Relaxed crystal structures

Ca2SnN (Cmcm), relaxed in r2SCAN:
{"group": "Cmcm", "cell": {"a": 3.556, "b": 19.898, "c": 4.902}, "sites": [["Ca", "4c", 0, 0.1196, 0.25], ["Ca", "4c", 0, 0.2815, 0.25], ["Sn", "4c", 0, 0.4574, 0.25], ["N", "4c", 0, 0.6985, 0.25]]}

CaTi3N4 (R-3m), relaxed in r2SCAN:
{"group": "R-3m", "cell": {"a": 3.052, "c": 31.006}, "sites": [["Ca", "3a", 0, 0, 0], ["Ti", "3b", 0, 0, 0.5], ["Ti", "6c", 0, 0, 0.2455], ["N", "6c", 0, 0, 0.3857], ["N", "6c", 0, 0, 0.1277]]}

Ti6Sn2N (Fm-3m), relaxed in r2SCAN:
{"group": "Fm-3m", "cell": {"a": 8.332}, "sites": [["N", "4a", 0, 0, 0], ["Sn", "8c", 0.25, 0.25, 0.25], ["Ti", "24e", 0.2544, 0, 0]]}

Ti5SnN2 (Cmmm), relaxed in r2SCAN:
{"group": "Cmmm", "cell": {"a": 4.118, "b": 12.732, "c": 4.249}, "sites": [["Sn", "2a", 0, 0, 0], ["Ti", "2c", 0.5, 0, 0.5], ["Ti", "4j", 0, 0.1778, 0.5], ["Ti", "4i", 0, 0.3369, 0], ["N", "4j", 0, 0.3373, 0.5]]}

Ti5SnN (C2/m), relaxed in r2SCAN:
{"group": "C2/m", "cell": {"a": 9.01, "b": 7.31, "c": 7.075, "beta": 110.25}, "sites": [["Sn", "4g", 0, 0.2444, 0], ["Ti", "4i", 0.2488, 0, -0.0118], ["Ti", "4i", 0.0799, 0, 0.3622], ["Ti", "4i", 0.6056, 0, 0.3361], ["Ti", "8j", 0.338, 0.2181, 0.3273], ["N", "4i", 0.8376, 0, 0.3285]]}

Ti6Sn2N (I4/mmm), relaxed in r2SCAN:
{"group": "I4/mmm", "cell": {"a": 6.12, "c": 7.695}, "sites": [["N", "2a", 0, 0, 0], ["Sn", "4d", 0, 0.5, 0.25], ["Ti", "4e", 0, 0, 0.2719], ["Ti", "8h", 0.2455, 0.2455, 0]]}

Ti10Sn2N5 (I4/mmm), relaxed in r2SCAN:
{"group": "I4/mmm", "cell": {"a": 4.215, "c": 25.195}, "sites": [["N", "2a", 0, 0, 0], ["Ti", "4c", 0, 0.5, 0], ["Ti", "4e", 0, 0, 0.0821], ["Sn", "4e", 0, 0, 0.4162], ["N", "4e", 0, 0, 0.1646], ["Ti", "8g", 0, 0.5, 0.1685], ["Ti", "4e", 0, 0, 0.2446], ["N", "4d", 0, 0.5, 0.25]]}

Ti6SnN3 (Cmcm), relaxed in r2SCAN:
{"group": "Cmcm", "cell": {"a": 4.233, "b": 29.448, "c": 4.188}, "sites": [["Sn", "4c", 0, 0.1072, 0.25], ["Ti", "4c", 0, 0.3929, 0.25], ["Ti", "4c", 0, 0.2546, 0.25], ["Ti", "4c", 0, 0.5314, 0.25], ["Ti", "4c", 0, 0.9631, 0.25], ["Ti", "4c", 0, 0.6804, 0.25], ["Ti", "4c", 0, 0.8202, 0.25], ["N", "4c", 0, 0.4623, 0.25], ["N", "4c", 0, 0.3231, 0.25], ["N", "4c", 0, 0.7502, 0.25]]}

Sc6Sn2N (Fm-3m), relaxed in r2SCAN:
{"group": "Fm-3m", "cell": {"a": 8.978}, "sites": [["N", "4a", 0, 0, 0], ["Sn", "8c", 0.25, 0.25, 0.25], ["Sc", "24e", 0.2485, 0, 0]]}

Ti6SnN3 (Cmc21), relaxed in r2SCAN:
{"group": "Cmc2_1", "cell": {"a": 3.113, "b": 10.515, "c": 15.929}, "sites": [["Sn", "4a", 0, 0.817, 0.25], ["Ti", "4a", 0, 0.1039, 0.2491], ["Ti", "4a", 0, 0.4549, 0.1426], ["Ti", "4a", 0, 0.7037, 0.0705], ["Ti", "4a", 0, -0.0272, 0.0043], ["Ti", "4a", 0, 0.2981, 0.9108], ["Ti", "4a", 0, 0.5581, 0.8689], ["N", "4a", 0, 0.0778, 0.1154], ["N", "4a", 0, 0.3432, 0.0363], ["N", "4a", 0, 0.9258, 0.8785]]}

Ti6SnN3 (P63/mmc), relaxed in r2SCAN:
{"group": "P6_3/mmc", "cell": {"a": 3.035, "c": 32.851}, "sites": [["N", "2a", 0, 0, 0], ["N", "4e", 0, 0, 0.144], ["Ti", "4f", "1/3", "2/3", 0.0351], ["Ti", "4f", "1/3", "2/3", 0.6093], ["Ti", "4f", "1/3", "2/3", 0.1794], ["Sn", "2d", "1/3", "2/3", 0.75]]}

Ti6SnC3 (P63/mmc), relaxed in r2SCAN:
{"group": "P6_3/mmc", "cell": {"a": 3.102, "c": 33.296}, "sites": [["C", "2a", 0, 0, 0], ["C", "4f", "1/3", "2/3", 0.144], ["Ti", "4f", "1/3", "2/3", 0.0338], ["Ti", "4e", 0, 0, 0.1101], ["Ti", "4f", "1/3", "2/3", 0.6783], ["Sn", "2c", "1/3", "2/3", 0.25]]}
